Relaxed structures from a DFT study of an O vacancy near the interface of amorphous Al2O3 on amorphous InGa3Zn2O8

They can include metastable forms and reference structures, such as a clean host or a free molecule. Learned potentials proposed many of the starting structures, and made any amorphous part.

A reaction's end (Al52Ga30HIn10O157Zn20, charge +1), relaxed in HSE06:
270
Lattice="11 0 0 0 11 0 0 0 25.3497" pbc="T T T"
Ga 8.337 3.807 0.195
O 7.905 9.311 0.225
In 2.555 3.852 0.376
O 0.373 9.823 0.38
Zn 7.571 0.262 0.699
O 5.642 7.155 0.734
Zn 3.593 0.564 0.752
Ga 3.581 7.214 0.919
Ga 5.614 5.164 0.961
Ga 9.614 9.057 0.973
O 3.752 5.376 1.125
O 8.797 5.418 1.138
In 10.794 6.028 1.092
O 5.81 3.163 1.195
O 1.563 7.401 1.205
O 9.041 2.799 1.581
O 2.95 2.26 1.671
Zn 10.985 2.826 1.655
O 0.344 0.924 1.754
Zn 1.616 10.335 1.976
O 8.971 10.525 2.132
O 6.282 0.355 2.159
H 1.42 7.432 2.179
O 0.665 4.488 2.34
O 9.898 7.726 2.306
Ga 6.053 2.088 2.623
O 3.921 7.926 2.634
O 6.007 5.55 2.789
Zn 8.265 6.395 2.81
O 7.258 8.029 3.119
Ga 10.207 0.378 3.201
Ga 5.598 7.352 3.24
Zn 8.748 3.645 3.258
Ga 3.735 9.931 3.296
Ga 2.843 2.091 3.483
In 7.249 10.037 3.485
O 0.353 9.885 3.59
O 1.058 6.847 3.748
O 7.296 2.462 3.916
O 4.666 2.568 3.856
Zn 4.811 4.613 3.926
Ga 10.728 8.117 3.932
Ga 1.271 4.895 4.033
O 2.785 0.413 4.114
O 9.999 1.901 4.268
O 8.713 5.215 4.299
Zn 2.893 7.178 4.35
O 5.324 9.804 4.262
O 1.754 3.033 4.562
O 3.11 5.247 4.62
O 8.664 10.721 4.892
O 2.926 8.984 4.963
O 5.053 7.272 5.061
Zn 1.566 10.366 5.137
Ga 8.301 1.56 5.217
Ga 5.477 2.478 5.576
O 5.909 4.285 5.622
O 10.044 8.043 5.599
O 0.527 4.797 5.766
Zn 10.695 3.002 5.852
Ga 4.589 8.949 5.882
O 6.644 1.166 6.093
In 7.816 4.991 6.203
Zn 4.82 5.951 6.401
O 8.754 2.888 6.498
In 2.434 3.928 6.5
Zn 10.743 6.388 6.613
O 4.028 2.487 6.72
In 9.135 9.607 6.681
O 0.553 10.334 6.721
O 4.552 10.504 6.938
O 7.106 9.207 7.16
O 0.944 2.554 7.432
Ga 6.321 10.842 7.406
O 9.19 5.741 7.464
O 1.335 7.113 7.472
O 6.318 6.057 7.621
O 3.635 5.147 7.7
O 4.235 8.095 7.706
Zn 1.457 0.671 7.772
Ga 0.857 8.795 7.811
O 8.837 0.281 8.072
Ga 4.426 1.964 8.431
In 8.039 2.254 8.488
O 10.103 8.875 8.468
Ga 3.863 9.823 8.597
O 6.118 1.227 8.681
Zn 2.891 6.751 8.697
In 6.186 7.865 8.731
O 3.138 0.767 8.849
Ga 5.436 4.876 8.919
O 2.062 9.54 8.922
O 7.11 4.036 9.036
Ga 0.363 2.795 9.219
Zn 8.767 5.168 9.239
O 9.638 3.252 9.524
O 5.506 9.767 9.532
O 4.471 3.344 9.629
O 0.268 0.908 9.662
O 1.612 3.999 9.834
Ga 9.602 10.97 9.773
O 4.844 6.347 9.933
Ga 9.482 7.949 9.926
O 7.767 7.342 9.952
Zn 1.957 0.089 10.362
O 10.052 6.274 10.367
O 8.222 1.039 10.547
Zn 6.289 0.288 10.551
O 2.109 6.955 10.627
Ga 3.08 3.383 10.828
O 9.798 9.512 10.983
In 0.735 5.453 11.167
O 2.993 9.832 11.352
O 2.446 1.788 11.525
In 9.145 2.603 11.673
Zn 7.851 6.328 11.742
Ga 4.449 6.387 11.75
Ga 2.213 8.309 11.909
O 10.981 3.562 11.978
O 3.579 4.689 12.038
O 5.336 1.037 12.067
O 8.22 4.468 12.153
O 6.087 6.922 12.399
Zn 3.705 0.158 12.557
O 10.321 1.113 12.831
Ga 1.105 1.567 12.836
Ga 9.868 9.115 12.84
O 8.506 7.867 12.942
O 3.508 7.476 12.977
O 0.641 8.335 12.997
O 0.628 5.655 13.28
Ga 6.205 1.867 13.421
O 1.999 0.095 13.537
Ga 6.75 8.249 13.542
O 8.049 2.115 13.616
O 6.014 3.676 13.683
Al 0.07 4.063 13.696
Al 7.84 4.096 13.839
Zn 4.143 4.158 13.775
O 6.57 10.041 13.787
O 1.308 2.874 14.08
Al 0.72 7.061 14.278
O 9.737 10.036 14.426
Ga 9.465 0.955 14.585
O 9.564 4.03 14.605
O 7.527 5.61 14.801
Al 3.761 7.496 14.821
O 4.237 5.712 15.03
O 5.539 1.364 15.122
O 5.8 7.616 15.094
O 3.393 9.297 15.091
Al 2.038 10.48 15.165
O 2.114 6.781 15.261
O 10.351 7.285 15.327
Al 6.501 10.845 15.323
O 3.33 3.435 15.506
Al 5.909 5.794 15.633
Al 8.794 6.498 15.756
O 8.096 0.375 15.909
O 10.574 1.904 15.89
Al 1.487 2.517 15.854
Al 2.587 5.129 15.895
Al 9.984 9 15.925
O 0.708 9.657 16.048
O 2.331 0.965 16.053
O 0.893 4.279 16.135
O 8.307 8.228 16.093
Al 4.83 2.702 16.174
Al 9.894 3.569 16.401
O 5.872 4.127 16.484
O 5.777 9.808 16.523
Al 6.633 8.219 16.737
Al 4.111 9.358 16.727
O 9.062 5.178 16.942
O 8.177 2.868 16.956
O 4.118 7.651 17.016
O 6.766 6.379 17.173
Al 7.396 4.411 17.36
Al 8.072 1.208 17.478
O 2.719 5.315 17.634
O 2.958 10.195 17.64
O 4.404 1.942 17.666
O 1.637 2.522 17.817
Al 1.203 9.613 17.782
Al 2.775 1.021 17.924
O 10.287 9.104 18.13
O 10.401 3.453 18.228
Al 1.266 4.341 18.233
Al 2.967 6.983 18.167
O 6.642 0.616 18.336
O 1.5 7.955 18.254
O 9.459 0.801 18.498
O 6.934 8.536 18.464
O 0.987 0.187 18.614
Al 0.026 1.794 18.565
O 0.217 5.73 18.603
Al 7.347 6.834 18.928
Al 9.565 5.053 18.959
Al 10.848 7.432 18.966
O 7.595 4.777 19.083
O 9.089 6.859 19.094
Al 5.238 1.548 19.208
Al 6.48 10.066 19.375
Al 9.552 10.232 19.354
O 3.515 0.92 19.671
O 4.839 9.346 19.686
O 3.566 6.806 19.8
O 1.979 4.236 20.035
O 6.051 2.911 20.135
O 6.068 6.444 20.104
O 8.053 10.036 20.239
O 0.564 1.864 20.282
Al 1.073 0.128 20.5
Al 6.248 4.699 20.511
O 5.833 0.46 20.631
O 2.203 9.733 20.623
O 9.862 4.693 20.686
O 0.276 7.487 20.694
Al 5.002 7.82 20.66
Al 3.878 10.464 20.681
Al 3.028 5.471 20.798
O 10.527 10.304 20.792
Al 1.422 3.026 21.206
O 4.46 4.591 21.402
Al 6.665 1.822 21.466
Al 0.138 5.802 21.527
Al 1.823 8.12 21.536
O 6.319 8.55 21.693
O 1.893 6.222 21.92
O 3.672 8.178 21.91
Al 7.693 9.531 21.901
O 8.336 2.307 21.984
O 7.266 4.854 22.036
Al 8.957 4.198 22.147
O 2.772 2.405 22.246
O 1.087 0.36 22.319
O 0.516 3.946 22.369
O 4.014 10.904 22.494
Al 4.221 3.344 22.633
Al 10.716 10.122 22.587
O 9.192 9.015 22.719
O 5.703 2.394 22.848
O 9.885 5.995 22.786
O 7.207 0.041 22.893
Al 2.575 0.785 23.055
O 0.913 8.795 23.067
Al 6.639 5.747 23.439
Al 8.516 1.303 23.458
O 5.077 6.403 23.511
Al 9.34 7.441 23.542
Al 4.294 7.927 23.496
Al 5.471 10.79 23.532
O 10.017 0.402 23.913
O 9.333 3.718 23.934
Al 0.1 3.865 24.028
O 7.672 7.071 24.039
O 5.447 9.141 24.207
O 4.106 3.437 24.396
O 2.178 0.482 24.728
O 2.959 8.032 24.702
Al 5.745 2.554 24.758
O 6.684 4.529 24.795
Al 1.136 8.394 24.811
O 5.137 0.827 24.932
O 7.579 1.879 24.867
O 0.964 5.049 24.986
O 10.377 7.669 24.992
Al 6.676 8.162 25.05
O 0.567 2.508 25.052
Al 0.43 0.69 25.178
